Relaxed structures: Cmcm Nb2B3(010) on P63mc CdSe(11-20)

5 cells of Nb2B3(010) on 1 of CdSe(11-20), with [10-2] along [0001]; the film is strained by +3.9% and −1.4% in the plane and −0.4% along its normal. The learned potential PET-MAD placed the film on the substrate, for up to three pairs of terminations. DFT then relaxed up to 6 Å on each side of the interface, with the rest of the substrate held and the rest of the film rigid, and the same atoms of each slab alone.

The interface (60 B, 22 Cd, 40 Nb and 22 Se atoms), relaxed in r2SCAN+rVV10:
144
Lattice="7.0487 0 0 0 7.4971 0 0 0 56" pbc="T T F"
Se 0.739 2.359 7.348
Se 4.264 5.131 7.349
Cd 3.142 2.926 8.045
Cd 6.669 4.565 8.043
Cd 7.027 1.241 9.59
Cd 3.5 6.252 9.589
Se 4.348 1.275 9.685
Se 0.823 6.218 9.684
Se 0.837 2.482 11.798
Se 4.361 5.013 11.799
Cd 3.493 2.511 11.864
Cd 7.017 4.984 11.865
Se 4.394 1.25 13.985
Cd 7.047 1.25 13.985
Se 0.87 6.248 13.985
Cd 3.523 6.248 13.985
Se 0.87 2.499 16.149
Cd 3.523 2.499 16.149
Se 4.394 4.998 16.149
Cd 7.047 4.998 16.149
Se 4.394 1.25 18.313
Cd 7.047 1.25 18.313
Se 0.87 6.248 18.313
Cd 3.523 6.248 18.313
Se 0.87 2.499 20.478
Cd 3.523 2.499 20.478
Se 4.394 4.998 20.478
Cd 7.047 4.998 20.478
Se 4.394 1.25 22.642
Cd 7.047 1.25 22.642
Se 0.87 6.248 22.642
Cd 3.523 6.248 22.642
Cd 3.501 2.594 24.727
Cd 7.013 4.932 24.741
Se 0.88 2.45 24.812
Se 4.357 5.07 24.853
Se 4.582 1.304 26.753
Cd 3.352 6.434 26.87
Cd 0.18 1.103 27.027
Se 0.716 6.028 26.996
Se 1.401 2.401 29.008
Cd 4.537 2.706 28.959
Cd 6.471 5.081 29.175
Se 3.455 6.577 29.552
Nb 2.731 1.364 31.152
Nb 7.016 2.907 31.187
Nb 4.207 4.487 31.203
Nb 5.522 7.385 31.242
Nb 1.412 5.935 31.283
B 0.624 0.645 31.964
B 4.871 2.16 31.968
B 2.075 3.678 31.972
B 6.307 5.175 32.017
B 3.477 6.678 32.161
B 3.474 2.911 32.842
B 6.285 1.426 32.858
B 0.648 4.399 32.876
B 4.897 5.908 32.921
B 2.047 7.427 32.915
Nb 4.183 0.686 33.833
Nb 1.361 2.168 33.787
Nb 5.571 3.662 33.813
Nb 2.751 5.154 33.825
Nb 6.983 6.673 33.814
B 6.288 1.425 34.697
B 3.465 2.913 34.695
B 0.646 4.411 34.703
B 4.883 5.916 34.722
B 2.051 7.426 34.717
B 0.647 0.677 35.606
B 4.877 2.176 35.609
B 2.055 3.657 35.607
B 6.288 5.161 35.609
B 3.466 6.671 35.613
Nb 2.761 1.42 36.496
Nb 6.99 2.92 36.496
Nb 4.171 4.419 36.496
Nb 1.351 5.919 36.496
Nb 5.58 7.418 36.496
B 0.645 0.67 37.4
B 4.875 2.17 37.4
B 2.055 3.669 37.4
B 6.284 5.169 37.4
B 3.465 6.668 37.4
B 6.284 1.419 38.367
B 3.464 2.919 38.367
B 0.645 4.418 38.367
B 4.874 5.918 38.367
B 2.055 7.417 38.367
Nb 4.17 0.67 39.087
Nb 1.35 2.169 39.087
Nb 5.579 3.669 39.087
Nb 2.76 5.168 39.087
Nb 6.989 6.668 39.087
Nb 6.284 1.419 40.929
Nb 3.465 2.919 40.929
Nb 0.645 4.418 40.929
Nb 4.874 5.918 40.929
Nb 2.055 7.417 40.929
B 4.17 0.668 41.649
B 1.351 2.168 41.649
B 5.58 3.667 41.649
B 2.76 5.167 41.649
B 6.99 6.666 41.649
B 2.761 1.42 42.616
B 6.99 2.919 42.616
B 4.171 4.419 42.616
B 1.351 5.918 42.616
B 5.581 7.418 42.616
Nb 0.647 0.671 43.519
Nb 4.876 2.17 43.519
Nb 2.056 3.67 43.519
Nb 6.285 5.169 43.519
Nb 3.466 6.668 43.519
B 2.76 1.419 44.394
B 6.99 2.918 44.394
B 4.17 4.418 44.394
B 1.351 5.917 44.394
B 5.58 7.416 44.394
B 4.17 0.669 45.283
B 1.35 2.168 45.283
B 5.579 3.668 45.283
B 2.76 5.167 45.283
B 6.989 6.667 45.283
Nb 6.285 1.419 46.166
Nb 3.466 2.918 46.166
Nb 0.646 4.418 46.166
Nb 4.875 5.917 46.166
Nb 2.056 7.417 46.166
B 4.17 0.667 47.072
B 1.351 2.167 47.072
B 5.58 3.666 47.072
B 2.761 5.166 47.072
B 6.99 6.665 47.072
B 2.761 1.415 48.013
B 6.991 2.914 48.013
B 4.171 4.413 48.013
B 1.352 5.913 48.013
B 5.581 7.412 48.013
Nb 0.647 0.666 48.702
Nb 4.877 2.166 48.702
Nb 2.057 3.665 48.702
Nb 6.286 5.165 48.702
Nb 3.467 6.664 48.702

The strained slab of Cmcm Nb2B3(010) alone (60 B and 40 Nb atoms), relaxed in r2SCAN+rVV10:
100
Lattice="7.0487 0 0 0 7.4971 0 0 0 30.72" pbc="T T F"
Nb 2.749 1.422 6.634
Nb 6.979 2.922 6.634
Nb 4.159 4.421 6.634
Nb 1.34 5.921 6.634
Nb 5.569 7.42 6.634
B 0.635 0.673 7.329
B 4.864 2.172 7.329
B 2.045 3.671 7.329
B 6.274 5.171 7.329
B 3.454 6.67 7.329
B 6.274 1.422 8.23
B 3.454 2.922 8.23
B 0.635 4.421 8.23
B 4.864 5.921 8.23
B 2.045 7.42 8.23
Nb 4.159 0.673 9.159
Nb 1.339 2.172 9.159
Nb 5.569 3.671 9.159
Nb 2.749 5.171 9.159
Nb 6.978 6.67 9.159
B 6.274 1.423 10.062
B 3.454 2.922 10.062
B 0.635 4.421 10.062
B 4.864 5.921 10.062
B 2.045 7.42 10.062
B 0.635 0.673 10.957
B 4.864 2.172 10.957
B 2.044 3.672 10.957
B 6.274 5.171 10.957
B 3.454 6.671 10.957
Nb 2.75 1.423 11.849
Nb 6.979 2.922 11.849
Nb 4.159 4.422 11.849
Nb 1.34 5.921 11.849
Nb 5.569 7.42 11.849
B 0.634 0.673 12.753
B 4.863 2.172 12.753
B 2.044 3.671 12.753
B 6.273 5.171 12.753
B 3.454 6.67 12.753
B 6.273 1.422 13.719
B 3.453 2.921 13.719
B 0.634 4.421 13.719
B 4.863 5.92 13.719
B 2.043 7.42 13.719
Nb 4.158 0.672 14.439
Nb 1.339 2.172 14.439
Nb 5.568 3.671 14.439
Nb 2.749 5.171 14.439
Nb 6.978 6.67 14.439
Nb 6.273 1.422 16.281
Nb 3.453 2.921 16.281
Nb 0.634 4.421 16.281
Nb 4.863 5.92 16.281
Nb 2.044 7.42 16.281
B 4.159 0.671 17.002
B 1.339 2.17 17.002
B 5.569 3.67 17.002
B 2.749 5.169 17.002
B 6.978 6.668 17.002
B 2.75 1.422 17.968
B 6.979 2.922 17.968
B 4.16 4.421 17.968
B 1.34 5.92 17.968
B 5.569 7.42 17.968
Nb 0.635 0.673 18.871
Nb 4.865 2.173 18.871
Nb 2.045 3.672 18.871
Nb 6.274 5.171 18.871
Nb 3.455 6.671 18.871
B 2.749 1.421 19.746
B 6.978 2.921 19.746
B 4.159 4.42 19.746
B 1.339 5.919 19.746
B 5.569 7.419 19.746
B 4.158 0.671 20.636
B 1.339 2.171 20.636
B 5.568 3.67 20.636
B 2.748 5.17 20.636
B 6.978 6.669 20.636
Nb 6.274 1.421 21.519
Nb 3.455 2.921 21.519
Nb 0.635 4.42 21.519
Nb 4.864 5.92 21.519
Nb 2.045 7.419 21.519
B 4.159 0.67 22.425
B 1.34 2.169 22.425
B 5.569 3.669 22.425
B 2.749 5.168 22.425
B 6.979 6.668 22.425
B 2.75 1.417 23.365
B 6.979 2.916 23.365
B 4.16 4.416 23.365
B 1.34 5.915 23.365
B 5.569 7.415 23.365
Nb 0.636 0.669 24.054
Nb 4.865 2.168 24.054
Nb 2.046 3.668 24.054
Nb 6.275 5.167 24.054
Nb 3.456 6.667 24.054
